Relaxed point defects in TlPt2Se3 (P-3m1)

Each is one defect in a periodic cell, named by the atoms that it adds and removes. Nearby atoms may have rearranged, and its site needn't be the most stable one. Unless it was free, the lattice is the bulk crystal's, which may come from another functional.

One interstitial Pt atom (Pt17Se24Tl8, charge -4), relaxed in r2SCAN:
49
Lattice="7.4654 0 -6.0186 7.4654 0 6.0186 0 -12.9304 0" pbc="T T T"
Pt 7.467 -0.046 -5.86
Se 7.472 -2.228 -4.55
Tl 7.475 -8.643 -4.014
Tl 3.672 -10.813 -2.135
Tl 11.248 -10.805 -2.14
Tl 7.441 -4.28 -1.901
Se 7.462 -10.527 -1.5
Se 5.637 -7.454 -1.322
Se 9.298 -7.473 -1.333
Se 5.51 -1.1 -1.324
Se 9.416 -1.089 -1.32
Se 3.673 -4.221 -1.238
Se 11.27 -4.218 -1.22
Se 13.046 -1.159 -1.128
Se 1.871 -1.146 -1.127
Pt 7.453 -12.804 -0.213
Pt 5.59 -9.624 -0.153
Pt 9.335 -9.633 -0.158
Pt 3.671 -6.491 -0.11
Pt 11.276 -6.512 -0.116
Pt 3.732 -12.915 0
Pt 11.193 -12.91 -0.002
Pt 1.859 -9.762 -0.038
Pt 13.078 -9.774 -0.04
Pt 5.491 -3.177 0.031
Pt 9.424 -3.173 0.017
Pt 7.47 -6.519 0.067
Pt 1.876 -3.256 0.169
Pt 13.066 -3.255 0.178
Se 5.594 -11.731 1.127
Se 9.311 -11.732 1.12
Se 3.714 -8.68 1.162
Se 11.211 -8.718 1.175
Se 1.955 -11.815 1.346
Se 12.991 -11.834 1.332
Se 1.819 -5.504 1.264
Se 13.132 -5.503 1.266
Se 7.441 -1.869 1.3
Se 9.509 -5.461 1.352
Se 5.415 -5.435 1.393
Pt 7.471 -4.227 1.703
Tl 7.482 -8.674 2.067
Tl 3.815 -2.123 2.202
Tl 11.13 -2.123 2.165
Tl 7.463 -4.286 4.334
Se 5.719 -7.721 4.598
Se 9.227 -7.712 4.587
Se 7.477 -10.869 4.78
Pt 7.474 -6.597 5.947

One interstitial Pt atom (Pt17Se24Tl8, charge +1, atomic moments summing to 0.9 μB), loosely relaxed in r2SCAN:
49
Lattice="7.4654 0 -6.0186 7.4654 0 6.0186 0 -12.9304 0" pbc="T T T"
Se 7.442 -2.207 -4.761
Tl 7.428 -8.637 -3.96
Tl 3.797 -10.762 -2.059
Tl 7.435 -4.305 -2.068
Tl 10.88 -10.838 -2.049
Se 13.096 -7.545 -1.371
Se 1.875 -7.565 -1.267
Se 9.266 -7.526 -1.282
Se 11.203 -4.268 -1.282
Se 9.345 -1.075 -1.278
Se 13.02 -1.111 -1.261
Se 7.397 -10.714 -1.174
Se 5.638 -7.581 -1.163
Se 3.728 -4.269 -1.221
Se 1.889 -1.108 -1.233
Se 5.547 -1.07 -1.233
Pt 13.08 -9.701 -0.109
Pt 11.205 -6.465 -0.066
Pt 7.48 -12.928 0.014
Pt 1.9 -9.678 0.001
Pt 9.323 -9.679 -0.018
Pt 3.737 -6.452 0.029
Pt 7.464 -6.43 0.031
Pt 13.066 -3.251 -0.012
Pt 1.845 -3.245 0.018
Pt 5.601 -3.217 0.007
Pt 9.346 -3.217 -0.04
Pt 3.686 0 0.033
Pt 11.19 -0.005 -0.022
Pt 14.907 -0.037 0.006
Pt 5.585 -9.685 0.149
Se 11.247 -8.656 1.15
Se 13.014 -11.817 1.212
Se 1.794 -5.397 1.242
Se 13.105 -5.414 1.195
Se 9.34 -5.332 1.234
Se 7.49 -2.192 1.233
Se 5.567 -11.924 1.281
Se 1.871 -11.829 1.273
Se 9.377 -11.829 1.252
Se 3.692 -8.604 1.321
Se 5.623 -5.34 1.284
Tl 7.792 -8.405 2.059
Tl 3.716 -2.216 2.082
Tl 11.219 -2.171 2.065
Pt 5.958 -10.264 3.008
Tl 7.483 -4.285 3.919
Se 7.541 -10.801 4.783
Pt 7.467 -6.498 5.954

One interstitial Pt atom (Pt17Se24Tl8, charge +3, atomic moments summing to 0.9 μB), relaxed in r2SCAN:
49
Lattice="7.4654 0 -6.0186 7.4654 0 6.0186 0 -12.9304 0" pbc="T T T"
Se 7.467 -2.105 -4.904
Tl 7.464 -8.633 -4.008
Tl 3.845 -10.803 -2.159
Tl 11.104 -10.801 -2.15
Tl 7.469 -4.295 -2.042
Se 1.8 -7.453 -1.369
Se 13.129 -7.462 -1.38
Se 1.986 -1.075 -1.387
Se 12.949 -1.079 -1.376
Se 5.624 -7.599 -1.258
Se 9.307 -7.596 -1.258
Se 3.864 -4.237 -1.156
Se 11.073 -4.24 -1.162
Se 7.463 -10.815 -1.15
Se 5.639 -1.155 -1.066
Se 9.299 -1.144 -1.073
Pt 1.798 -9.674 -0.275
Pt 13.13 -9.677 -0.25
Pt 1.906 -3.186 -0.058
Pt 13.026 -3.189 -0.054
Pt 3.733 -12.928 -0.022
Pt 11.199 -12.925 -0.014
Pt 5.556 -9.737 0.025
Pt 9.369 -9.734 0.021
Pt 3.736 -6.458 -0.015
Pt 7.465 -6.523 -0.008
Pt 11.199 -6.463 -0.016
Pt 7.468 -12.927 0.203
Pt 5.669 -3.251 0.235
Pt 9.268 -3.246 0.219
Se 1.83 -11.77 1.025
Se 13.101 -11.779 1.043
Se 3.599 -8.684 1.121
Se 11.323 -8.686 1.128
Se 1.842 -5.321 1.228
Se 13.086 -5.327 1.227
Se 5.477 -11.853 1.347
Se 9.447 -11.842 1.346
Se 5.663 -5.463 1.349
Se 9.27 -5.463 1.346
Se 7.47 -2.207 1.508
Tl 7.453 -8.979 1.908
Tl 3.626 -2.122 2.124
Tl 11.295 -2.119 2.118
Pt 7.49 -6.466 2.991
Tl 7.468 -3.952 4.078
Se 7.461 -10.714 4.473
Pt 7.464 -12.924 5.779
Pt 7.463 -6.4 6.001

One interstitial Pt atom (Pt17Se24Tl8, charge -1, atomic moments summing to 0.7 μB), loosely relaxed in r2SCAN:
49
Lattice="7.4654 0 -6.0186 7.4654 0 6.0186 0 -12.9304 0" pbc="T T T"
Pt 7.443 -6.496 -5.976
Pt 7.453 -0.035 -5.807
Se 7.397 -2.27 -4.613
Tl 7.375 -8.62 -3.908
Tl 3.684 -10.759 -2.07
Tl 11.261 -10.779 -2.131
Tl 7.394 -4.297 -2.111
Se 7.359 -10.723 -1.49
Se 9.231 -7.441 -1.434
Se 5.411 -1.133 -1.398
Se 9.412 -1.089 -1.435
Se 13.109 -7.573 -1.282
Se 5.575 -7.494 -1.266
Se 11.248 -4.25 -1.32
Se 3.623 -4.299 -1.18
Se 13.108 -1.098 -1.186
Se 1.85 -7.638 -1.098
Se 1.799 -1.141 -1.108
Pt 9.244 -9.638 -0.317
Pt 7.41 -0.009 -0.263
Pt 5.593 -9.678 -0.09
Pt 7.442 -6.424 -0.054
Pt 11.164 -6.445 -0.107
Pt 5.547 -3.222 -0.07
Pt 9.34 -3.202 -0.146
Pt 12.976 -9.678 0.025
Pt 13.059 -3.252 0.033
Pt 3.693 -0.03 0.01
Pt 11.211 -0.017 -0.044
Pt 3.726 -6.463 0.095
Pt 1.798 -3.283 0.141
Pt 1.932 -9.704 0.288
Se 9.272 -11.772 0.892
Se 5.605 -11.856 1.108
Se 11.02 -8.638 1.091
Se 9.295 -5.321 1.149
Se 7.458 -2.147 1.064
Se 13.034 -5.407 1.25
Se 12.923 -11.822 1.342
Se 3.874 -8.636 1.346
Se 5.658 -5.306 1.265
Se 1.79 -5.432 1.365
Se 1.964 -11.898 1.46
Tl 7.47 -8.578 2.042
Tl 11.107 -2.176 2.036
Tl 3.782 -2.171 2.067
Pt 8.511 -11.058 2.996
Tl 7.47 -4.323 3.978
Se 7.529 -10.745 5.114

One interstitial Pt atom (Pt17Se24Tl8, charge -3, atomic moments summing to 0.7 μB), relaxed in r2SCAN:
49
Lattice="7.4654 0 -6.0186 7.4654 0 6.0186 0 -12.9304 0" pbc="T T T"
Pt 7.468 -0.048 -5.888
Se 7.468 -2.211 -4.571
Tl 7.476 -8.647 -4.006
Tl 3.676 -10.813 -2.125
Tl 11.237 -10.803 -2.121
Tl 7.455 -4.273 -1.917
Se 7.47 -10.527 -1.483
Se 13.174 -7.696 -1.411
Se 5.641 -7.457 -1.318
Se 9.292 -7.469 -1.315
Se 5.52 -1.101 -1.322
Se 9.407 -1.094 -1.311
Se 3.666 -4.238 -1.225
Se 11.265 -4.232 -1.215
Se 13.043 -1.155 -1.145
Se 1.882 -1.149 -1.142
Pt 7.462 -12.817 -0.214
Pt 5.59 -9.626 -0.146
Pt 9.342 -9.63 -0.136
Pt 3.671 -6.492 -0.104
Pt 11.266 -6.498 -0.097
Pt 3.734 -12.916 -0.007
Pt 11.194 -12.915 -0.003
Pt 1.854 -9.763 -0.047
Pt 13.08 -9.765 -0.045
Pt 5.492 -3.187 0.025
Pt 9.428 -3.184 0.029
Pt 7.465 -6.512 0.069
Pt 1.874 -3.253 0.165
Pt 13.065 -3.253 0.163
Se 5.611 -11.746 1.111
Se 9.316 -11.746 1.123
Se 3.707 -8.677 1.153
Se 11.224 -8.688 1.166
Se 1.945 -11.826 1.324
Se 12.995 -11.838 1.316
Se 1.815 -5.497 1.269
Se 13.131 -5.489 1.275
Se 7.444 -1.875 1.31
Se 9.499 -5.461 1.365
Se 5.421 -5.446 1.381
Pt 7.462 -4.22 1.708
Tl 7.474 -8.662 2.068
Tl 3.794 -2.132 2.178
Tl 11.159 -2.135 2.163
Tl 7.469 -4.291 4.34
Se 9.222 -7.701 4.595
Se 7.469 -10.874 4.774
Pt 7.47 -6.592 5.96

One interstitial Se atom (Pt16Se25Tl8, charge +2), loosely relaxed in r2SCAN:
49
Lattice="7.4654 0 -6.0186 7.4654 0 6.0186 0 -12.9304 0" pbc="T T T"
Pt 7.439 -6.502 -5.977
Pt 7.423 -0.058 -5.851
Se 7.468 -2.241 -4.662
Tl 7.51 -8.605 -3.877
Tl 3.651 -10.792 -2.132
Tl 7.469 -4.304 -2.107
Tl 11.115 -10.718 -2.041
Se 7.524 -10.682 -1.395
Se 5.49 -1.12 -1.428
Se 9.435 -1.084 -1.384
Se 5.653 -7.468 -1.326
Se 3.643 -4.268 -1.289
Se 1.78 -7.607 -1.244
Se 9.294 -7.482 -1.211
Se 11.259 -4.291 -1.218
Se 1.766 -1.118 -1.216
Se 13.072 -1.132 -1.175
Se 13.03 -7.639 -1.099
Pt 5.637 -9.645 -0.175
Pt 7.48 -0.007 -0.224
Pt 3.724 -6.447 -0.064
Pt 5.552 -3.219 -0.122
Pt 9.341 -3.205 -0.11
Pt 3.654 -0.078 -0.065
Pt 1.918 -9.711 0.038
Pt 9.262 -9.634 0.025
Pt 7.441 -6.394 0.027
Pt 1.82 -3.259 0.033
Pt 11.201 -0.012 -0.025
Pt 11.171 -6.435 0.09
Pt 13.081 -3.264 0.093
Pt 12.942 -9.707 0.287
Se 5.575 -11.86 0.877
Se 9.319 -11.862 1.109
Se 7.441 -2.156 1.062
Se 3.826 -8.64 1.156
Se 1.838 -5.408 1.25
Se 5.556 -5.302 1.207
Se 1.959 -11.871 1.332
Se 13.11 -5.4 1.331
Se 9.289 -5.25 1.26
Se 12.919 -11.924 1.438
Se 11.059 -8.592 1.387
Tl 7.72 -8.168 2.119
Tl 3.767 -2.217 2.063
Tl 11.134 -2.172 2.058
Se 6.707 -10.616 2.846
Tl 7.406 -4.313 3.971
Se 7.363 -10.735 5.206

One interstitial Se atom (Pt16Se25Tl8, charge +4), relaxed in r2SCAN:
49
Lattice="7.4654 0 -6.0186 7.4654 0 6.0186 0 -12.9304 0" pbc="T T T"
Pt 7.385 -6.448 -5.862
Pt 7.423 -0.038 -5.678
Se 7.379 -2.316 -4.536
Tl 7.291 -8.572 -3.898
Tl 7.388 -4.231 -2.189
Tl 11.148 -10.698 -2.147
Tl 3.951 -10.963 -2.033
Se 9.327 -7.403 -1.681
Se 7.334 -10.797 -1.617
Se 9.377 -1.041 -1.502
Se 5.396 -7.458 -1.446
Se 11.299 -4.206 -1.372
Se 5.431 -1.101 -1.397
Se 13.151 -7.556 -1.267
Se 3.562 -4.282 -1.17
Se 13.124 -1.078 -1.108
Se 1.762 -1.112 -1.023
Se 1.773 -7.58 -0.949
Pt 9.198 -9.604 -0.432
Pt 7.409 -6.385 -0.351
Pt 7.406 -12.924 -0.268
Pt 9.336 -3.177 -0.29
Pt 5.586 -9.642 -0.162
Pt 11.154 -6.418 -0.205
Pt 11.163 -12.902 -0.137
Pt 5.535 -3.22 -0.143
Pt 12.95 -9.683 0.027
Pt 3.698 -0.006 0.012
Pt 3.699 -6.432 0.117
Pt 13.026 -3.229 0.09
Pt 1.791 -3.257 0.191
Pt 1.908 -9.714 0.336
Se 9.265 -11.767 0.877
Se 7.432 -8.477 0.941
Se 10.998 -8.599 0.978
Se 9.236 -5.299 0.955
Se 7.47 -2.162 0.984
Se 5.597 -11.806 1.116
Se 5.693 -5.308 1.13
Se 12.929 -5.385 1.275
Se 12.828 -11.817 1.351
Se 3.857 -8.653 1.351
Se 1.784 -5.384 1.438
Se 1.995 -11.892 1.496
Tl 11.031 -2.162 2.029
Tl 3.807 -2.186 2.087
Tl 8.866 -9.658 3.029
Tl 7.456 -4.317 3.972
Se 7.469 -10.784 5.193

One interstitial Se atom (Pt16Se25Tl8, charge -2), loosely relaxed in r2SCAN:
49
Lattice="7.4654 0 -6.0186 7.4654 0 6.0186 0 -12.9304 0" pbc="T T T"
Pt 7.465 -0.02 -5.876
Pt 7.459 -6.443 -5.822
Se 7.458 -2.23 -4.611
Tl 7.46 -8.598 -3.858
Tl 3.631 -10.677 -2.087
Tl 11.296 -10.655 -2.085
Tl 7.462 -4.352 -2.104
Se 7.452 -10.661 -1.456
Se 5.511 -1.01 -1.524
Se 9.433 -0.968 -1.532
Se 11.309 -4.266 -1.269
Se 5.638 -7.442 -1.22
Se 9.286 -7.44 -1.246
Se 3.635 -4.27 -1.23
Se 1.778 -1.14 -1.231
Se 13.134 -1.125 -1.222
Se 13.095 -7.546 -1.075
Se 1.838 -7.56 -1.039
Pt 7.467 -12.876 -0.273
Pt 9.323 -9.652 -0.155
Pt 5.542 -3.103 -0.191
Pt 9.408 -3.088 -0.238
Pt 5.588 -9.661 -0.142
Pt 3.694 -0.035 -0.147
Pt 11.229 -0.004 -0.124
Pt 7.466 -6.279 0.011
Pt 3.753 -6.408 0.122
Pt 11.175 -6.404 0.082
Pt 1.824 -3.239 0.093
Pt 13.098 -3.234 0.083
Pt 1.921 -9.7 0.197
Pt 13.007 -9.681 0.177
Se 5.533 -11.886 1.02
Se 9.378 -11.853 1.034
Se 7.482 -2.098 0.975
Se 5.657 -5.087 1.222
Se 9.291 -5.062 1.178
Se 1.988 -11.908 1.34
Se 12.95 -11.882 1.346
Se 3.857 -8.634 1.298
Se 11.063 -8.624 1.273
Se 1.856 -5.346 1.396
Se 13.052 -5.342 1.381
Tl 3.796 -2.116 2.003
Tl 11.135 -2.114 1.997
Tl 7.435 -9.76 2.2
Se 7.579 -7.157 2.58
Tl 7.469 -4.36 3.882
Se 7.471 -10.699 5.028

One interstitial Se atom (Pt16Se25Tl8, charge +3, atomic moments summing to 0.8 μB), relaxed in r2SCAN:
49
Lattice="7.4654 0 -6.0186 7.4654 0 6.0186 0 -12.9304 0" pbc="T T T"
Pt 7.385 -6.448 -5.874
Pt 7.42 -0.037 -5.696
Se 7.379 -2.299 -4.538
Tl 7.278 -8.567 -3.895
Tl 7.367 -4.239 -2.208
Tl 11.158 -10.692 -2.143
Tl 3.935 -10.918 -1.964
Se 9.309 -7.404 -1.668
Se 7.336 -10.787 -1.605
Se 9.375 -1.04 -1.52
Se 5.419 -7.477 -1.431
Se 11.3 -4.209 -1.379
Se 5.415 -1.095 -1.39
Se 13.146 -7.555 -1.279
Se 3.562 -4.286 -1.165
Se 13.133 -1.085 -1.13
Se 1.771 -7.583 -0.97
Se 1.767 -1.107 -1.03
Pt 9.197 -9.603 -0.431
Pt 7.403 -12.927 -0.279
Pt 7.407 -6.367 -0.341
Pt 9.338 -3.171 -0.296
Pt 11.155 -6.417 -0.208
Pt 11.17 -12.915 -0.149
Pt 5.612 -9.656 -0.136
Pt 5.529 -3.215 -0.133
Pt 12.954 -9.68 0.02
Pt 3.693 -0.014 0.047
Pt 3.699 -6.445 0.109
Pt 13.032 -3.23 0.086
Pt 1.786 -3.258 0.192
Pt 1.875 -9.706 0.335
Se 9.268 -11.777 0.855
Se 11.001 -8.597 0.978
Se 7.477 -8.443 1.019
Se 9.244 -5.286 0.955
Se 7.473 -2.16 0.98
Se 5.599 -11.817 1.128
Se 5.683 -5.309 1.139
Se 12.83 -11.82 1.342
Se 3.845 -8.672 1.338
Se 12.931 -5.385 1.271
Se 1.788 -5.393 1.429
Se 1.975 -11.882 1.497
Tl 11.032 -2.157 2.015
Tl 3.802 -2.192 2.086
Tl 8.904 -9.709 3.011
Tl 7.46 -4.305 3.971
Se 7.457 -10.788 5.163

One interstitial Se atom (Pt16Se25Tl8, charge -1, atomic moments summing to 0.7 μB), loosely relaxed in r2SCAN:
49
Lattice="7.4654 0 -6.0186 7.4654 0 6.0186 0 -12.9304 0" pbc="T T T"
Pt 7.436 -0.032 -5.921
Pt 7.42 -6.437 -5.816
Se 7.39 -2.219 -4.672
Tl 7.399 -8.654 -3.887
Tl 3.633 -10.725 -2.096
Tl 11.203 -10.679 -2.091
Tl 7.409 -4.324 -2.115
Se 9.409 -0.84 -1.5
Se 7.38 -10.656 -1.385
Se 11.308 -4.235 -1.421
Se 5.524 -1.124 -1.437
Se 9.255 -7.469 -1.332
Se 1.761 -1.185 -1.254
Se 13.145 -7.541 -1.195
Se 13.024 -1.057 -1.214
Se 5.632 -7.457 -1.122
Se 3.68 -4.285 -1.123
Se 1.799 -7.571 -0.911
Pt 9.399 -3.063 -0.391
Pt 7.438 -12.872 -0.207
Pt 5.523 -9.686 -0.075
Pt 9.266 -9.63 -0.143
Pt 11.195 -6.399 -0.103
Pt 3.674 -0.093 -0.149
Pt 11.176 -12.854 -0.026
Pt 13.041 -9.688 0.03
Pt 7.508 -6.353 0.044
Pt 5.601 -3.183 -0.045
Pt 13.029 -3.205 0.014
Pt 1.798 -3.257 0.108
Pt 1.868 -9.781 0.151
Pt 3.761 -6.411 0.2
Se 9.399 -5.057 0.998
Se 7.564 -2.125 1
Se 5.482 -11.924 1.06
Se 9.281 -11.763 1.125
Se 11.122 -8.616 1.145
Se 1.955 -11.962 1.295
Se 12.983 -11.821 1.325
Se 3.748 -8.678 1.342
Se 12.98 -5.326 1.289
Se 5.74 -5.221 1.349
Se 1.813 -5.344 1.447
Tl 3.769 -2.147 2.033
Tl 11.109 -2.103 1.994
Tl 7.156 -9.352 2.266
Se 8.649 -7.067 2.746
Tl 7.502 -4.363 3.928
Se 7.492 -10.788 4.898

Tl in place of one Pt atom (Pt15Se24Tl9, charge +1), loosely relaxed in r2SCAN:
48
Lattice="7.4654 0 -6.0186 7.4654 0 6.0186 0 -12.9304 0" pbc="T T T"
Se 7.46 -2.454 -4.718
Tl 7.437 -8.655 -4.014
Tl 3.737 -10.78 -2.066
Tl 11.182 -10.776 -2.085
Tl 7.443 -4.293 -2.071
Se 12.822 -1.213 -1.356
Se 7.461 -10.756 -1.299
Se 5.658 -7.564 -1.284
Se 9.264 -7.56 -1.298
Se 13.067 -7.526 -1.269
Se 11.124 -4.298 -1.252
Se 2.125 -1.199 -1.323
Se 9.307 -1.121 -1.284
Se 1.869 -7.529 -1.249
Se 3.804 -4.299 -1.235
Se 5.604 -1.115 -1.243
Pt 9.302 -9.699 -0.062
Pt 5.631 -9.703 -0.038
Pt 1.904 -9.641 0.036
Pt 13.014 -9.648 0.007
Pt 3.772 -6.468 0.012
Pt 7.465 -6.47 0.001
Pt 11.157 -6.468 -0.009
Pt 14.929 -6.469 0
Pt 1.914 -3.287 -0.013
Pt 13.023 -3.297 -0.037
Pt 9.298 -3.233 0.039
Pt 3.816 -0.001 0.035
Pt 7.465 -0.005 0
Pt 11.112 -0.007 -0.038
Pt 5.627 -3.237 0.061
Se 9.326 -11.822 1.241
Se 11.126 -8.638 1.235
Se 5.621 -11.818 1.281
Se 12.805 -11.739 1.316
Se 3.803 -8.64 1.252
Se 1.86 -5.408 1.267
Se 5.666 -5.375 1.298
Se 9.269 -5.372 1.286
Se 13.06 -5.407 1.25
Se 7.467 -2.184 1.301
Se 2.106 -11.726 1.353
Tl 7.489 -8.646 2.07
Tl 3.742 -2.159 2.083
Tl 11.193 -2.159 2.063
Tl 7.489 -4.285 4.013
Se 7.469 -10.482 4.714
Tl 7.464 -0.004 6.016

Tl in place of one Pt atom (Pt15Se24Tl9, charge -1), loosely relaxed in r2SCAN:
48
Lattice="7.4654 0 -6.0186 7.4654 0 6.0186 0 -12.9304 0" pbc="T T T"
Se 7.462 -2.434 -4.697
Tl 7.466 -8.652 -3.972
Tl 3.741 -10.806 -2.057
Tl 11.181 -10.802 -2.06
Tl 7.458 -4.296 -2.075
Se 7.462 -10.764 -1.275
Se 5.644 -7.553 -1.281
Se 9.283 -7.554 -1.285
Se 1.856 -7.518 -1.273
Se 13.076 -7.518 -1.274
Se 11.152 -4.303 -1.251
Se 2.109 -1.227 -1.335
Se 12.822 -1.227 -1.333
Se 5.609 -1.118 -1.268
Se 9.322 -1.115 -1.271
Se 3.775 -4.301 -1.247
Pt 5.619 -9.692 -0.018
Pt 9.31 -9.692 -0.022
Pt 1.906 -9.631 -0.004
Pt 13.024 -9.634 -0.005
Pt -0.001 -6.47 0
Pt 3.76 -6.468 0.002
Pt 7.464 -6.469 0
Pt 11.168 -6.472 -0.004
Pt 1.903 -3.304 0.004
Pt 13.023 -3.305 0.003
Pt 5.621 -3.243 0.021
Pt 9.308 -3.243 0.016
Pt 3.806 -0.004 -0.001
Pt 7.464 -0.005 -0.001
Pt 11.123 -0.002 -0.002
Se 11.154 -8.637 1.249
Se 5.608 -11.821 1.268
Se 9.319 -11.818 1.264
Se 2.105 -11.71 1.331
Se 12.82 -11.711 1.333
Se 3.776 -8.635 1.253
Se 1.852 -5.419 1.273
Se 5.644 -5.382 1.283
Se 9.285 -5.383 1.28
Se 13.072 -5.42 1.27
Se 7.466 -2.173 1.277
Tl 7.47 -8.643 2.073
Tl 3.746 -2.134 2.057
Tl 11.188 -2.131 2.055
Tl 7.462 -4.287 3.971
Se 7.466 -10.502 4.698
Tl 7.464 -0.004 6.017

Tl in place of one Se atom (Pt16Se23Tl9, charge +1), relaxed in r2SCAN:
48
Lattice="7.4654 0 -6.0186 7.4654 0 6.0186 0 -12.9304 0" pbc="T T T"
Pt 7.478 -6.469 -5.991
Se 7.434 -2.235 -4.817
Tl 7.597 -8.753 -4.03
Tl 5.363 -7.37 -2.219
Tl 11.229 -10.8 -2.054
Tl 3.861 -10.729 -1.994
Tl 7.46 -4.392 -2.02
Se 9.193 -7.601 -1.279
Se 13.113 -7.549 -1.26
Se 11.14 -4.269 -1.301
Se 5.566 -1.102 -1.259
Se 9.334 -1.06 -1.255
Se 13.013 -1.059 -1.294
Se 7.41 -10.656 -1.223
Se 1.888 -7.568 -1.2
Se 3.774 -4.333 -1.199
Se 1.915 -1.135 -1.242
Pt 11.138 -6.468 -0.061
Pt 13.024 -3.218 -0.086
Pt 7.43 -12.883 -0.004
Pt 1.928 -9.735 0.024
Pt 9.328 -9.714 -0.034
Pt 13.099 -9.699 -0.01
Pt 1.883 -3.282 0.026
Pt 5.628 -3.248 0.023
Pt 9.285 -3.21 -0.041
Pt 3.727 -0.011 -0.012
Pt 11.182 -0.004 0.007
Pt 5.677 -9.458 0.12
Pt 7.297 -6.67 0.077
Pt 3.792 -6.508 0.123
Se 9.183 -5.402 1.121
Se 13.032 -11.853 1.242
Se 5.526 -11.742 1.191
Se 11.195 -8.667 1.174
Se 13.057 -5.35 1.158
Se 7.462 -2.144 1.241
Se 1.902 -11.882 1.264
Se 9.354 -11.827 1.258
Se 3.751 -8.636 1.342
Se 1.8 -5.369 1.304
Se 5.637 -5.398 1.322
Tl 11.184 -2.193 2.048
Tl 3.784 -2.145 2.061
Tl 7.577 -8.683 2.213
Tl 7.516 -4.299 3.942
Se 7.506 -10.769 4.796
Pt 7.467 -0.03 6.015

Tl in place of one Se atom (Pt16Se23Tl9, charge +3), relaxed in r2SCAN:
48
Lattice="7.4654 0 -6.0186 7.4654 0 6.0186 0 -12.9304 0" pbc="T T T"
Pt 7.466 -0.03 -5.925
Se 7.489 -2.233 -4.707
Tl 7.539 -8.702 -4.058
Tl 3.666 -10.798 -2.063
Tl 7.501 -4.27 -2.078
Tl 11.196 -10.784 -2.044
Tl 5.618 -7.519 -1.989
Se 7.427 -10.653 -1.254
Se 9.256 -7.556 -1.285
Se 3.74 -4.293 -1.255
Se 5.545 -1.077 -1.286
Se 9.371 -1.048 -1.255
Se 1.854 -7.605 -1.226
Se 13.138 -7.564 -1.233
Se 11.232 -4.244 -1.245
Se 1.88 -1.131 -1.172
Se 13.037 -1.104 -1.162
Pt 7.439 -12.891 -0.032
Pt 11.192 -12.91 0.044
Pt 9.3 -9.669 0.005
Pt 13.08 -9.702 0.039
Pt 5.567 -9.626 0.012
Pt 0.051 -6.485 0.04
Pt 3.796 -6.51 -0.029
Pt 7.424 -6.478 -0.013
Pt 11.197 -6.452 -0.03
Pt 5.617 -3.228 -0.041
Pt 9.335 -3.193 -0.037
Pt 3.718 -0.008 0.01
Pt 1.882 -9.713 0.108
Pt 1.883 -3.298 0.062
Pt 13.079 -3.24 0.064
Se 9.271 -5.363 1.144
Se 5.548 -11.786 1.173
Se 9.336 -11.813 1.249
Se 11.194 -8.63 1.217
Se 5.637 -5.373 1.227
Se 7.464 -2.164 1.195
Se 1.916 -11.872 1.336
Se 13.01 -11.832 1.317
Se 3.767 -8.618 1.299
Se 1.86 -5.401 1.294
Se 13.101 -5.43 1.257
Tl 7.453 -8.602 2.11
Tl 3.806 -2.173 2.087
Tl 11.198 -2.174 2.091
Tl 7.472 -4.274 3.952
Se 7.49 -10.775 4.871

Tl in place of one Se atom (Pt16Se23Tl9, charge -1), relaxed in r2SCAN:
48
Lattice="7.4654 0 -6.0186 7.4654 0 6.0186 0 -12.9304 0" pbc="T T T"
Se 7.427 -2.14 -4.8
Se 9.068 -5.268 -4.652
Tl 7.454 -8.6 -4.053
Tl 3.663 -10.837 -2.083
Tl 11.135 -10.75 -2.118
Tl 7.482 -4.257 -2.083
Tl 5.786 -7.649 -1.42
Se 7.446 -10.831 -1.253
Se 1.833 -7.551 -1.251
Se 13.096 -7.564 -1.339
Se 9.312 -7.533 -1.298
Se 11.202 -4.286 -1.268
Se 1.904 -1.071 -1.265
Se 9.352 -1.116 -1.257
Se 13.03 -1.08 -1.3
Se 3.7 -4.265 -1.188
Se 5.559 -1.111 -1.21
Pt 5.515 -9.934 -0.057
Pt 13.054 -9.693 -0.064
Pt 11.193 -12.922 -0.043
Pt 1.841 -9.683 0.03
Pt 9.295 -9.692 -0.02
Pt 3.718 -6.464 -0.032
Pt 11.219 -6.462 -0.027
Pt 7.618 -6.289 -0.029
Pt 9.361 -3.252 0.023
Pt 1.815 -3.206 0.001
Pt 5.593 -3.242 0.042
Pt 13.066 -3.217 -0.043
Pt 3.73 -0.005 0.035
Pt 7.469 -0.046 0.039
Se 9.372 -11.836 1.236
Se 13.016 -11.815 1.213
Se 3.775 -8.659 1.171
Se 11.194 -8.654 1.194
Se 5.64 -5.422 1.212
Se 13.112 -5.363 1.224
Se 1.875 -11.838 1.267
Se 7.491 -2.237 1.283
Se 5.566 -12.006 1.396
Se 9.463 -5.327 1.379
Tl 7.352 -8.551 1.904
Tl 3.73 -2.224 2.066
Tl 11.223 -2.179 2.063
Tl 7.463 -4.302 3.913
Se 7.475 -10.712 4.732
Pt 7.451 -12.905 5.985
Pt 7.444 -6.464 5.967
